Relaxed structures: Fm-3m KI(100) on Fd-3m ZnAl2S4(100)

2 cells of KI(100) on 1 of ZnAl2S4(100), with [010] along [011]; the film is strained by +0.7% and +0.7% in the plane and +0.1% along its normal. The learned potential PET-MAD placed the film on the substrate, for up to three pairs of terminations. DFT then relaxed up to 6 Å on each side of the interface, with the rest of the substrate held and the rest of the film rigid, and the same atoms of each slab alone.

The interface (16 Al, 12 I, 12 K, 32 S and 8 Zn atoms), relaxed in r2SCAN+rVV10:
80
Lattice="7.0583 0 0 0 7.0583 0 0 0 56" pbc="T T F"
S 6.508 1.681 7.481
S 4.134 5.443 7.921
Al 5.408 0.062 8.358
Zn 6.99 2.797 9.336
S 1.976 0.064 10.175
Al 3.59 5.366 10.181
S 1.865 3.522 10.424
S 5.212 0.098 10.609
S 5.11 3.474 10.57
Al 3.441 1.74 10.771
Zn 0.277 0.055 11.712
S 3.499 5.2 12.786
Al 1.733 3.616 12.944
Al 5.269 3.596 12.948
S 0.013 1.943 13.049
S 3.484 1.966 13.027
S 7.054 5.215 13.032
Zn 3.529 0 14.204
S 1.635 3.529 15.36
S 5.423 3.529 15.36
S 1.635 0 15.543
S 5.423 0 15.543
Al 0 1.765 15.452
Al 0 5.294 15.452
Zn 3.529 3.529 16.699
Al 1.765 0 17.947
Al 5.294 0 17.947
S 0 1.635 17.855
S 0 5.423 17.855
S 3.529 1.635 18.039
S 3.529 5.423 18.039
Zn 0 3.529 19.195
S 1.894 0 20.351
S 5.164 0 20.351
Al 3.529 1.765 20.443
Al 3.529 5.294 20.443
S 1.894 3.529 20.534
S 5.164 3.529 20.534
Zn 0 0 21.69
S 3.536 1.938 22.858
S 7.037 1.948 22.897
S 3.526 5.209 22.88
Al 1.749 3.588 22.952
Al 5.275 3.602 22.957
S 7.041 5.202 23.113
Zn 3.725 0.054 24.206
Al 6.996 1.721 25.157
S 1.577 3.486 25.35
S 1.68 0.077 25.458
S 5.414 3.514 25.451
S 5.476 0.078 25.686
Al 0.008 5.382 25.68
Zn 3.473 2.776 26.475
Al 1.86 7.024 27.788
S 0.41 5.428 27.977
S 3.2 1.586 28.321
K 5.867 6.402 30.776
I 2.355 6.388 30.942
K 2.329 2.917 31.035
I 5.905 2.866 30.959
K 5.888 2.884 34.416
I 5.884 6.413 34.393
I 2.36 2.892 34.489
K 2.354 6.423 34.459
K 2.357 2.891 37.942
I 5.886 2.891 37.942
I 2.357 6.42 37.942
K 5.886 6.42 37.942
I 2.357 2.891 41.453
K 5.886 2.891 41.453
K 2.357 6.42 41.453
I 5.886 6.42 41.453
I 5.891 2.897 44.94
I 2.362 6.426 44.94
K 2.365 2.897 44.965
K 5.894 6.426 44.965
K 5.889 2.896 48.408
K 2.36 6.425 48.408
I 2.358 2.898 48.472
I 5.888 6.428 48.472

The strained slab of Fm-3m KI(100) alone (12 I and 12 K atoms), relaxed in r2SCAN+rVV10:
24
Lattice="7.0583 0 0 0 7.0583 0 0 0 30.72" pbc="T T F"
K 2.36 2.904 6.65
I 5.888 2.907 6.586
I 2.358 6.436 6.586
K 5.889 6.433 6.65
I 2.358 2.903 10.118
K 5.888 2.9 10.093
K 2.359 6.429 10.093
I 5.887 6.432 10.118
K 2.357 2.899 13.604
I 5.886 2.899 13.604
I 2.357 6.428 13.604
K 5.886 6.428 13.604
I 2.357 2.899 17.115
K 5.886 2.899 17.115
K 2.357 6.428 17.115
I 5.886 6.428 17.115
K 2.365 2.904 20.627
I 5.891 2.905 20.602
I 2.362 6.434 20.602
K 5.894 6.434 20.627
I 2.358 2.906 24.134
K 5.889 2.904 24.07
K 2.36 6.433 24.07
I 5.888 6.435 24.134
